Relaxed structures from a DFT study of interstitial N at the Σ5 (310)[001] symmetric tilt grain boundary in CsCl-type RhAl

They can include metastable forms and reference structures, such as a clean host or a free molecule. Learned potentials proposed many of the starting structures, and made any amorphous part.

A periodic cell (Al78NRh78), relaxed in r2SCAN with the first 24 atoms held:
157
Lattice="8.9356 0 0 0 9.419 0 0 0 25.4271" pbc="T T T"
Rh 0 4.357 0
Rh 2.979 4.357 0
Rh 5.957 4.357 0
Al 1.489 8.92 0
Al 4.468 8.92 0
Al 7.446 8.92 0
Rh 0 1.324 1.293
Rh 2.979 1.324 1.293
Rh 5.957 1.324 1.293
Al 1.489 6.071 1.302
Al 4.468 6.071 1.302
Al 7.446 6.071 1.302
Al 1.489 3.238 1.938
Al 4.468 3.238 1.938
Al 7.446 3.238 1.938
Al 1.489 3.238 23.49
Al 4.468 3.238 23.49
Al 7.446 3.238 23.49
Rh 0 1.324 24.134
Rh 2.979 1.324 24.134
Rh 5.957 1.324 24.134
Al 1.489 6.071 24.125
Al 4.468 6.071 24.125
Al 7.446 6.071 24.125
Rh 0.001 7.961 2.074
Rh 2.979 7.961 2.074
Rh 5.957 7.961 2.072
Al 7.447 0.444 3.05
Al 1.489 0.445 3.05
Al 4.467 0.444 3.05
Rh 0 5.104 3.054
Rh 2.978 5.104 3.054
Rh 5.957 5.103 3.052
Rh 0 2.35 4.013
Rh 2.978 2.349 4.013
Rh 5.957 2.349 4.012
Al 1.489 7.057 3.963
Al 4.467 7.057 3.961
Al 7.447 7.057 3.961
Al 1.489 4.2 4.939
Al 4.467 4.2 4.938
Al 7.447 4.2 4.938
Rh 0 8.932 4.946
Rh 2.978 8.932 4.946
Rh 5.957 8.931 4.943
Rh 5.957 6.107 5.845
Al 1.489 1.414 5.86
Al 4.469 1.413 5.858
Al 7.444 1.413 5.858
Rh 0 6.108 5.852
Rh 2.978 6.108 5.852
Rh 2.98 3.295 6.836
Rh 5.957 3.295 6.837
Rh 8.934 3.295 6.836
Al 1.489 7.99 6.827
Al 4.47 7.991 6.823
Al 7.444 7.991 6.824
Rh 2.984 0.477 7.739
Rh 5.957 0.471 7.742
Rh 8.929 0.477 7.739
Al 1.489 5.205 7.746
Al 4.473 5.204 7.745
Al 7.441 5.204 7.745
Al 4.476 2.346 8.725
Al 7.438 2.346 8.725
Al 1.489 2.35 8.721
Rh 2.988 7.059 8.679
Rh 5.956 7.055 8.677
Rh 8.925 7.058 8.679
Rh 2.987 4.295 9.623
Rh 5.957 4.296 9.637
Rh 8.927 4.295 9.623
Al 1.49 8.986 9.594
Al 4.473 8.972 9.643
Al 7.442 8.972 9.643
Rh 5.957 1.446 10.627
Rh 8.934 1.45 10.615
Rh 2.98 1.45 10.615
Al 1.489 6.086 10.709
Al 4.483 6.135 10.773
Al 7.431 6.136 10.774
Al 4.466 3.33 11.406
Al 7.447 3.33 11.407
Al 1.489 3.379 11.39
Rh 0.029 8.009 11.371
Rh 2.951 8.01 11.37
Rh 5.957 8.07 11.396
Al 4.481 0.461 12.715
Al 7.434 0.462 12.714
Al 1.49 0.951 12.715
Rh 2.981 5.036 12.717
Rh 5.957 5.023 12.717
Rh 8.933 5.035 12.717
N 1.49 8.55 12.713
Al 4.468 3.331 14.026
Al 7.449 3.331 14.025
Al 1.491 3.379 14.042
Rh 5.96 8.07 14.031
Rh 0.029 8.01 14.057
Rh 2.952 8.011 14.056
Al 1.49 6.087 14.722
Al 4.484 6.138 14.657
Al 7.432 6.137 14.658
Rh 0.001 1.449 14.815
Rh 2.982 1.45 14.814
Rh 5.959 1.446 14.802
Rh 2.989 4.295 15.807
Rh 5.958 4.296 15.793
Rh 8.928 4.295 15.807
Al 1.49 8.985 15.834
Al 4.474 8.971 15.785
Al 7.443 8.971 15.786
Al 4.477 2.346 16.705
Al 7.439 2.346 16.705
Al 1.49 2.35 16.708
Rh 2.99 7.059 16.75
Rh 8.927 7.059 16.75
Rh 5.958 7.056 16.752
Rh 2.985 0.478 17.69
Rh 5.958 0.471 17.687
Rh 8.931 0.477 17.69
Al 1.49 5.206 17.683
Al 4.473 5.205 17.684
Al 7.442 5.205 17.684
Rh -0.001 3.296 18.593
Rh 2.981 3.296 18.593
Rh 5.958 3.296 18.592
Al 1.49 7.99 18.602
Al 4.47 7.991 18.605
Al 7.445 7.991 18.605
Al 1.489 1.414 19.569
Al 4.47 1.413 19.57
Al 7.445 1.413 19.57
Rh 0 6.109 19.577
Rh 2.978 6.109 19.576
Rh 5.957 6.108 19.583
Al 1.489 4.2 20.489
Al 4.468 4.2 20.49
Al 7.447 4.2 20.49
Rh 0 8.931 20.482
Rh 2.978 8.931 20.482
Rh 5.957 8.93 20.485
Rh -0.001 2.349 21.415
Rh 2.978 2.349 21.415
Rh 5.957 2.349 21.415
Al 1.489 7.057 21.465
Al 4.467 7.056 21.467
Al 7.447 7.057 21.467
Al 1.489 0.445 22.377
Al 4.467 0.444 22.378
Al 7.447 0.445 22.377
Rh 0 5.104 22.373
Rh 2.978 5.104 22.374
Rh 5.957 5.102 22.376
Rh -0.001 7.961 23.354
Rh 2.977 7.96 23.354
Rh 5.956 7.96 23.355

A slab (Al78NRh78), relaxed in r2SCAN with the first 24 atoms held:
157
Lattice="8.9356 0 0 0 9.419 0 0 0 38.47" pbc="T T F"
Al 1.491 3.22 15.878
Al 4.47 3.22 15.878
Al 7.448 3.22 15.878
Rh 0.002 1.298 16.538
Rh 2.98 1.298 16.538
Rh 5.959 1.298 16.538
Al 1.491 6.065 16.52
Al 4.47 6.065 16.52
Al 7.448 6.065 16.52
Rh 0.002 4.334 17.822
Rh 2.98 4.334 17.822
Rh 5.959 4.334 17.822
Al 1.491 8.882 17.813
Al 4.47 8.882 17.813
Al 7.448 8.882 17.813
Rh 0.002 1.294 19.109
Rh 2.98 1.294 19.109
Rh 5.959 1.294 19.109
Al 1.491 6.041 19.126
Al 4.47 6.041 19.126
Al 7.448 6.041 19.126
Al 1.491 3.213 19.758
Al 4.47 3.213 19.758
Al 7.448 3.213 19.758
N 0.002 3.292 6.019
Al 1.73 3.217 6.402
Al 7.21 3.218 6.402
Al 4.47 3.186 6.526
Rh 0.001 1.427 7.36
Rh 2.995 1.357 7.361
Rh 5.944 1.358 7.361
Al 1.461 8.907 8.119
Al 4.47 8.87 8.128
Al 7.478 8.907 8.119
Rh 0.002 4.191 8.191
Rh 2.995 4.23 8.227
Rh 5.944 4.231 8.226
Al 1.502 2.375 9.113
Al 4.47 2.362 9.143
Al 7.437 2.376 9.113
Rh 0.002 7.108 9.134
Rh 2.97 7.107 9.129
Rh 5.968 7.108 9.13
Al 1.475 5.219 9.975
Al 4.47 5.239 9.997
Al 7.465 5.219 9.975
Rh 0.002 0.476 10.075
Rh 2.978 0.479 10.096
Rh 5.961 0.48 10.096
Al 1.49 7.975 10.947
Al 4.469 7.98 10.944
Al 7.449 7.975 10.947
Rh 0.002 3.316 11.002
Rh 2.979 3.308 11.017
Rh 5.96 3.308 11.017
Al 1.489 1.413 11.938
Al 4.469 1.409 11.947
Al 7.45 1.413 11.938
Rh 0.002 6.092 11.985
Rh 2.978 6.096 11.976
Rh 5.96 6.096 11.976
Al 1.491 4.203 12.875
Al 4.469 4.202 12.873
Al 7.448 4.204 12.875
Rh 0.002 8.925 12.854
Rh 2.979 8.92 12.864
Rh 5.96 8.92 12.864
Rh 0.001 2.344 13.813
Rh 2.979 2.342 13.822
Rh 5.959 2.342 13.822
Al 1.491 7.046 13.835
Al 4.469 7.048 13.833
Al 7.448 7.046 13.835
Al 1.49 0.436 14.751
Al 4.469 0.434 14.753
Al 7.449 0.436 14.751
Rh 0.002 5.087 14.787
Rh 2.981 5.091 14.782
Rh 5.958 5.091 14.782
Rh 0.002 7.952 15.731
Rh 2.98 7.95 15.739
Rh 5.96 7.95 15.739
Rh 0.001 7.934 19.903
Rh 2.98 7.934 19.902
Rh 5.958 7.934 19.903
Al 1.491 0.421 20.874
Al 4.469 0.421 20.874
Al 7.448 0.421 20.873
Rh 0.001 5.079 20.887
Rh 2.98 5.079 20.886
Rh 5.958 5.079 20.886
Rh 0.001 2.322 21.838
Rh 2.98 2.323 21.837
Rh 5.959 2.323 21.837
Al 1.491 7.028 21.795
Al 4.469 7.028 21.795
Al 7.448 7.028 21.795
Al 1.491 4.175 22.772
Al 4.47 4.175 22.772
Al 7.448 4.175 22.772
Rh 0.002 8.909 22.781
Rh 2.98 8.909 22.781
Rh 5.959 8.909 22.781
Al 1.491 1.39 23.69
Al 4.47 1.391 23.69
Al 7.448 1.39 23.69
Rh 0.002 6.085 23.698
Rh 2.981 6.085 23.698
Rh 5.959 6.085 23.698
Al 1.491 7.977 24.649
Al 4.47 7.977 24.649
Al 7.448 7.977 24.649
Rh 0.002 3.262 24.662
Rh 2.981 3.262 24.662
Rh 5.959 3.262 24.662
Rh 0.002 0.459 25.596
Rh 2.981 0.459 25.595
Rh 5.959 0.459 25.596
Al 1.491 5.153 25.598
Al 4.47 5.153 25.598
Al 7.448 5.153 25.598
Rh 0.002 7.049 26.518
Rh 2.98 7.049 26.518
Rh 5.959 7.049 26.518
Al 1.491 2.33 26.576
Al 4.47 2.33 26.576
Al 7.448 2.33 26.576
Rh 0.002 4.204 27.451
Rh 2.981 4.204 27.451
Rh 5.959 4.204 27.451
Al 1.491 8.97 27.481
Al 4.47 8.97 27.481
Al 7.448 8.97 27.481
Al 1.491 6.104 28.411
Al 4.47 6.104 28.411
Al 7.448 6.104 28.411
Rh 0.003 1.449 28.512
Rh 2.981 1.449 28.512
Rh 5.96 1.449 28.512
Rh 0.002 8.019 29.274
Rh 2.981 8.019 29.274
Rh 5.959 8.019 29.274
Al 1.491 3.329 29.483
Al 4.47 3.329 29.483
Al 7.448 3.329 29.483
Rh 0.001 5.222 30.193
Rh 2.98 5.222 30.193
Rh 5.958 5.222 30.193
Al 1.492 0.412 30.344
Al 4.47 0.412 30.344
Al 7.449 0.412 30.344
Al 1.491 6.962 31.217
Al 4.47 6.962 31.217
Al 7.448 6.962 31.217
Rh 0.002 8.767 31.982
Rh 2.981 8.767 31.982
Rh 5.959 8.767 31.982

A slab (Al78NRh78), relaxed in r2SCAN with the first 24 atoms held:
157
Lattice="8.9356 0 0 0 9.419 0 0 0 38.47" pbc="T T F"
Al 1.491 3.22 15.878
Al 4.47 3.22 15.878
Al 7.448 3.22 15.878
Rh 0.002 1.298 16.538
Rh 2.98 1.298 16.538
Rh 5.959 1.298 16.538
Al 1.491 6.065 16.52
Al 4.47 6.065 16.52
Al 7.448 6.065 16.52
Rh 0.002 4.334 17.822
Rh 2.98 4.334 17.822
Rh 5.959 4.334 17.822
Al 1.491 8.882 17.813
Al 4.47 8.882 17.813
Al 7.448 8.882 17.813
Rh 0.002 1.294 19.109
Rh 2.98 1.294 19.109
Rh 5.959 1.294 19.109
Al 1.491 6.041 19.126
Al 4.47 6.041 19.126
Al 7.448 6.041 19.126
Al 1.491 3.213 19.758
Al 4.47 3.213 19.758
Al 7.448 3.213 19.758
Al 1.492 3.185 6.508
Al 4.47 3.185 6.508
Al 7.449 3.185 6.508
Rh 0.002 1.375 7.344
Rh 2.981 1.375 7.344
Rh 5.959 1.375 7.344
Al 1.491 8.89 8.115
Al 4.469 8.89 8.115
Al 7.448 8.89 8.115
Rh 0.003 4.237 8.201
Rh 2.981 4.237 8.201
Rh 5.96 4.237 8.201
Al 1.491 2.374 9.124
Al 4.47 2.374 9.124
Al 7.448 2.374 9.124
Rh 0.001 7.11 9.136
Rh 2.979 7.11 9.136
Rh 5.958 7.11 9.136
Al 1.491 5.228 9.984
Al 4.47 5.228 9.984
Al 7.448 5.228 9.984
Rh 0.002 0.483 10.09
Rh 2.98 0.483 10.091
Rh 5.959 0.483 10.091
Al 1.491 7.982 10.947
Al 4.469 7.982 10.947
Al 7.448 7.982 10.947
Rh 0.002 3.311 11.011
Rh 2.981 3.311 11.011
Rh 5.959 3.311 11.011
Al 1.491 1.413 11.941
Al 4.469 1.413 11.941
Al 7.448 1.413 11.941
Rh 0.002 6.096 11.979
Rh 2.98 6.096 11.979
Rh 5.959 6.096 11.979
Al 1.491 4.204 12.873
Al 4.47 4.204 12.873
Al 7.448 4.204 12.873
Rh 0.002 8.923 12.862
Rh 2.98 8.922 12.863
Rh 5.958 8.922 12.863
Rh 0.001 2.344 13.82
Rh 2.98 2.344 13.821
Rh 5.958 2.344 13.82
Al 1.491 7.048 13.835
Al 4.469 7.048 13.835
Al 7.448 7.048 13.834
Al 1.491 0.436 14.752
Al 4.469 0.436 14.752
Al 7.448 0.436 14.752
Rh 0.002 5.09 14.784
Rh 2.98 5.09 14.783
Rh 5.959 5.09 14.783
Rh 0.002 7.951 15.736
Rh 2.981 7.951 15.736
Rh 5.959 7.951 15.736
Rh 0.001 7.935 19.907
Rh 2.98 7.934 19.903
Rh 5.958 7.934 19.903
Al 1.491 0.42 20.874
Al 4.469 0.421 20.873
Al 7.448 0.42 20.873
Rh 0.002 5.078 20.886
Rh 2.98 5.079 20.886
Rh 5.959 5.079 20.886
Rh 0.001 2.323 21.834
Rh 2.98 2.322 21.836
Rh 5.958 2.323 21.836
Al 1.491 7.027 21.798
Al 4.47 7.026 21.797
Al 7.447 7.027 21.798
Al 1.492 4.176 22.771
Al 4.47 4.178 22.77
Al 7.447 4.176 22.771
Rh 0.002 8.908 22.777
Rh 2.982 8.908 22.779
Rh 5.957 8.908 22.779
Al 1.492 1.389 23.688
Al 4.469 1.389 23.69
Al 7.447 1.389 23.688
Rh 0.002 6.084 23.698
Rh 2.981 6.083 23.702
Rh 5.958 6.083 23.702
Rh 0.002 3.269 24.65
Al 1.493 7.976 24.646
Al 7.446 7.976 24.646
Rh 2.984 3.264 24.657
Rh 5.955 3.264 24.657
Al 4.47 7.973 24.651
Rh 0.002 0.45 25.562
Rh 2.99 0.457 25.592
Rh 5.949 0.457 25.592
Al 1.49 5.146 25.61
Al 4.47 5.14 25.621
Al 7.45 5.146 25.611
Al 1.51 2.344 26.54
Al 7.43 2.344 26.54
Rh 0.002 7.042 26.513
Rh 2.982 7.045 26.521
Rh 5.957 7.045 26.521
Al 4.47 2.334 26.59
Rh 0.002 4.189 27.469
Rh 2.974 4.201 27.466
Rh 5.966 4.201 27.466
Al 1.503 8.942 27.463
Al 7.436 8.942 27.463
Al 4.47 8.972 27.494
Rh 0.002 1.376 28.278
Al 1.488 6.104 28.41
Al 4.47 6.122 28.425
Al 7.451 6.104 28.411
Rh 2.946 1.452 28.515
Rh 5.994 1.452 28.515
Rh 0.002 8.046 29.277
Rh 2.963 8.038 29.285
Rh 5.977 8.038 29.286
Al 4.47 3.313 29.461
Al 1.394 3.251 29.618
Al 7.546 3.251 29.616
Rh 2.968 5.196 30.187
Rh 5.97 5.196 30.187
Rh 0.002 5.278 30.201
Al 4.47 0.43 30.314
Al 1.383 0.528 30.415
Al 7.556 0.529 30.416
N 0.003 1.999 30.387
Al 1.525 6.963 31.216
Al 4.469 6.961 31.19
Al 7.415 6.964 31.215
Rh 0.002 8.655 32.035
Rh 2.974 8.796 31.955
Rh 5.965 8.795 31.955

A slab (Al78NRh78), relaxed in r2SCAN with the first 24 atoms held:
157
Lattice="8.9356 0 0 0 9.419 0 0 0 38.47" pbc="T T F"
Al 1.491 3.22 15.878
Al 4.47 3.22 15.878
Al 7.448 3.22 15.878
Rh 0.002 1.298 16.538
Rh 2.98 1.298 16.538
Rh 5.959 1.298 16.538
Al 1.491 6.065 16.52
Al 4.47 6.065 16.52
Al 7.448 6.065 16.52
Rh 0.002 4.334 17.822
Rh 2.98 4.334 17.822
Rh 5.959 4.334 17.822
Al 1.491 8.882 17.813
Al 4.47 8.882 17.813
Al 7.448 8.882 17.813
Rh 0.002 1.294 19.109
Rh 2.98 1.294 19.109
Rh 5.959 1.294 19.109
Al 1.491 6.041 19.126
Al 4.47 6.041 19.126
Al 7.448 6.041 19.126
Al 1.491 3.213 19.758
Al 4.47 3.213 19.758
Al 7.448 3.213 19.758
Al 1.491 3.168 6.519
Al 4.47 3.23 6.503
Al 7.45 3.168 6.519
Rh 3.004 1.401 7.341
Rh 5.935 1.401 7.34
Rh 0.002 1.343 7.375
N 0.002 8.578 7.4
Al 1.711 8.815 7.992
Al 7.228 8.815 7.993
Al 4.469 8.876 8.107
Rh 0.002 4.188 8.179
Rh 2.979 4.244 8.207
Rh 5.961 4.243 8.206
Al 1.499 2.363 9.131
Al 4.47 2.383 9.135
Al 7.44 2.363 9.131
Rh 3.003 7.085 9.168
Rh 5.934 7.086 9.168
Rh 0.001 7.156 9.151
Al 1.468 5.23 9.974
Al 4.47 5.192 10.007
Al 7.471 5.23 9.974
Rh 0.001 0.483 10.099
Rh 2.979 0.474 10.078
Rh 5.959 0.474 10.078
Rh 0.002 3.315 11.012
Rh 2.976 3.304 11.016
Rh 5.964 3.304 11.015
Al 1.501 7.987 10.953
Al 4.469 7.986 10.973
Al 7.438 7.987 10.953
Al 1.481 1.404 11.934
Al 4.47 1.409 11.936
Al 7.458 1.404 11.934
Rh 0.002 6.102 11.948
Rh 2.98 6.089 11.983
Rh 5.96 6.088 11.983
Al 1.489 4.2 12.873
Al 4.47 4.198 12.878
Al 7.45 4.2 12.873
Rh 0.002 8.915 12.867
Rh 2.98 8.923 12.866
Rh 5.959 8.922 12.866
Rh 0.001 2.341 13.819
Rh 2.978 2.339 13.818
Rh 5.96 2.339 13.818
Al 1.491 7.045 13.832
Al 4.47 7.043 13.837
Al 7.449 7.046 13.833
Al 1.489 0.436 14.754
Al 4.47 0.437 14.754
Al 7.45 0.436 14.754
Rh 0.001 5.098 14.768
Rh 2.979 5.088 14.784
Rh 5.96 5.088 14.784
Rh 0.002 7.949 15.736
Rh 2.98 7.95 15.736
Rh 5.959 7.95 15.737
Rh 0.001 7.935 19.903
Rh 2.98 7.934 19.902
Rh 5.958 7.935 19.903
Al 1.491 0.422 20.874
Al 4.469 0.422 20.874
Al 7.448 0.422 20.874
Rh 0.001 5.079 20.886
Rh 2.98 5.079 20.887
Rh 5.959 5.079 20.887
Rh 0.001 2.323 21.838
Rh 2.98 2.323 21.838
Rh 5.958 2.323 21.838
Al 1.491 7.029 21.795
Al 4.469 7.028 21.795
Al 7.448 7.029 21.795
Al 1.491 4.175 22.772
Al 4.47 4.175 22.772
Al 7.448 4.175 22.772
Rh 0.002 8.91 22.781
Rh 2.981 8.91 22.781
Rh 5.959 8.91 22.781
Al 1.491 1.391 23.691
Al 4.47 1.391 23.691
Al 7.448 1.391 23.691
Rh 0.002 6.086 23.698
Rh 2.981 6.086 23.698
Rh 5.959 6.086 23.698
Al 1.491 7.978 24.649
Al 4.47 7.978 24.65
Al 7.448 7.978 24.649
Rh 0.002 3.263 24.662
Rh 2.981 3.263 24.662
Rh 5.959 3.263 24.662
Rh 0.002 0.46 25.596
Rh 2.98 0.46 25.596
Rh 5.959 0.46 25.596
Al 1.491 5.153 25.598
Al 4.47 5.154 25.598
Al 7.448 5.153 25.598
Rh 0.002 7.05 26.519
Rh 2.98 7.05 26.519
Rh 5.959 7.05 26.519
Al 1.491 2.331 26.576
Al 4.47 2.331 26.576
Al 7.448 2.331 26.576
Rh 0.002 4.205 27.452
Rh 2.981 4.205 27.452
Rh 5.959 4.205 27.452
Al 1.491 8.97 27.481
Al 4.47 8.971 27.481
Al 7.448 8.97 27.481
Al 1.491 6.105 28.411
Al 4.47 6.105 28.411
Al 7.448 6.105 28.411
Rh 0.003 1.45 28.512
Rh 2.981 1.45 28.513
Rh 5.96 1.45 28.513
Rh 0.002 8.02 29.274
Rh 2.981 8.02 29.275
Rh 5.959 8.02 29.275
Al 1.491 3.33 29.484
Al 4.47 3.33 29.484
Al 7.448 3.33 29.484
Rh 0.001 5.223 30.193
Rh 2.98 5.223 30.193
Rh 5.958 5.223 30.193
Al 1.491 0.413 30.344
Al 4.47 0.413 30.344
Al 7.449 0.413 30.344
Al 1.491 6.963 31.217
Al 4.47 6.963 31.217
Al 7.448 6.963 31.217
Rh 0.002 8.768 31.982
Rh 2.981 8.768 31.982
Rh 5.959 8.768 31.982

A slab (Al78NRh78), relaxed in r2SCAN with the first 24 atoms held:
157
Lattice="8.9356 0 0 0 9.419 0 0 0 38.47" pbc="T T F"
Al 1.491 3.22 15.878
Al 4.47 3.22 15.878
Al 7.448 3.22 15.878
Rh 0.002 1.298 16.538
Rh 2.98 1.298 16.538
Rh 5.959 1.298 16.538
Al 1.491 6.065 16.52
Al 4.47 6.065 16.52
Al 7.448 6.065 16.52
Rh 0.002 4.334 17.822
Rh 2.98 4.334 17.822
Rh 5.959 4.334 17.822
Al 1.491 8.882 17.813
Al 4.47 8.882 17.813
Al 7.448 8.882 17.813
Rh 0.002 1.294 19.109
Rh 2.98 1.294 19.109
Rh 5.959 1.294 19.109
Al 1.491 6.041 19.126
Al 4.47 6.041 19.126
Al 7.448 6.041 19.126
Al 1.491 3.213 19.758
Al 4.47 3.213 19.758
Al 7.448 3.213 19.758
Al 1.492 3.184 6.507
Al 4.47 3.184 6.507
Al 7.449 3.184 6.507
Rh 0.002 1.375 7.342
Rh 2.981 1.375 7.342
Rh 5.959 1.375 7.342
Al 1.491 8.89 8.114
Al 4.47 8.89 8.114
Al 7.448 8.89 8.114
Rh 0.003 4.237 8.2
Rh 2.981 4.237 8.2
Rh 5.96 4.237 8.2
Al 1.491 2.374 9.122
Al 4.47 2.374 9.122
Al 7.448 2.374 9.122
Rh 0.001 7.11 9.134
Rh 2.979 7.11 9.134
Rh 5.958 7.11 9.134
Al 1.491 5.228 9.982
Al 4.47 5.228 9.982
Al 7.448 5.228 9.982
Rh 0.001 0.484 10.089
Rh 2.98 0.483 10.089
Rh 5.959 0.484 10.089
Al 1.491 7.982 10.946
Al 4.469 7.982 10.946
Al 7.448 7.982 10.946
Rh 0.002 3.311 11.01
Rh 2.981 3.311 11.01
Rh 5.959 3.311 11.01
Al 1.491 1.413 11.94
Al 4.469 1.413 11.94
Al 7.448 1.413 11.94
Rh 0.002 6.096 11.978
Rh 2.98 6.096 11.978
Rh 5.959 6.096 11.978
Al 1.491 4.204 12.872
Al 4.469 4.204 12.872
Al 7.448 4.204 12.872
Rh 0.001 8.922 12.862
Rh 2.98 8.922 12.862
Rh 5.958 8.922 12.862
Rh 0.001 2.344 13.82
Rh 2.98 2.344 13.82
Rh 5.958 2.344 13.82
Al 1.491 7.048 13.834
Al 4.469 7.048 13.834
Al 7.448 7.048 13.834
Al 1.491 0.436 14.751
Al 4.469 0.437 14.751
Al 7.448 0.437 14.751
Rh 0.002 5.09 14.783
Rh 2.98 5.091 14.783
Rh 5.959 5.09 14.783
Rh 0.002 7.951 15.736
Rh 2.981 7.951 15.736
Rh 5.959 7.951 15.736
Rh 0.001 7.936 19.908
Rh 2.98 7.934 19.902
Rh 5.958 7.936 19.908
Al 1.491 0.421 20.875
Al 4.469 0.422 20.874
Al 7.448 0.421 20.876
Rh 0.002 5.079 20.886
Rh 2.98 5.079 20.886
Rh 5.959 5.079 20.886
Rh 0.001 2.322 21.838
Rh 2.98 2.32 21.838
Rh 5.959 2.323 21.838
Al 1.491 7.028 21.795
Al 4.47 7.028 21.796
Al 7.448 7.029 21.797
Al 1.494 4.174 22.771
Al 4.467 4.174 22.771
Al 7.448 4.174 22.77
Rh 0.002 8.911 22.787
Rh 2.981 8.907 22.78
Rh 5.958 8.911 22.786
Al 1.492 1.388 23.694
Al 4.469 1.388 23.694
Al 7.448 1.387 23.695
Rh 0.002 6.084 23.697
Rh 2.981 6.085 23.698
Rh 5.959 6.084 23.697
Al 1.491 7.976 24.649
Al 4.471 7.976 24.649
Rh 0.005 3.263 24.658
Rh 2.981 3.257 24.663
Rh 5.957 3.263 24.658
Al 7.449 7.979 24.651
Rh 0.009 0.454 25.599
Rh 2.981 0.453 25.597
Rh 5.953 0.454 25.598
Al 1.49 5.147 25.597
Al 4.471 5.146 25.597
Al 7.449 5.152 25.597
Al 7.449 2.344 26.543
Rh 0.004 7.044 26.521
Rh 2.981 7.049 26.514
Rh 5.958 7.043 26.521
Al 1.488 2.321 26.585
Al 4.473 2.321 26.585
Rh 2.981 4.195 27.441
Rh 5.968 4.204 27.461
Rh 8.929 4.205 27.46
Al 7.449 8.914 27.488
Al 1.485 8.962 27.493
Al 4.477 8.962 27.492
Rh 5.991 1.395 28.446
Rh 8.907 1.396 28.446
Al 1.498 6.107 28.396
Al 4.464 6.106 28.397
Al 7.449 6.117 28.425
Rh 2.982 1.434 28.532
Rh 0.003 8.008 29.314
Rh 2.981 8.005 29.279
Rh 5.959 8.007 29.314
Al 1.48 3.313 29.445
Al 4.481 3.313 29.445
Al 7.45 3.528 29.559
N 7.449 1.827 30.009
Rh 2.98 5.185 30.172
Rh 0.054 5.26 30.2
Rh 5.908 5.259 30.201
Al 1.478 0.371 30.358
Al 4.484 0.372 30.358
Al 7.449 0.182 30.639
Al 1.557 6.916 31.235
Al 4.404 6.915 31.235
Al 7.45 6.907 31.29
Rh 2.981 8.764 32.007
Rh 0.109 8.622 32.112
Rh 5.854 8.62 32.111
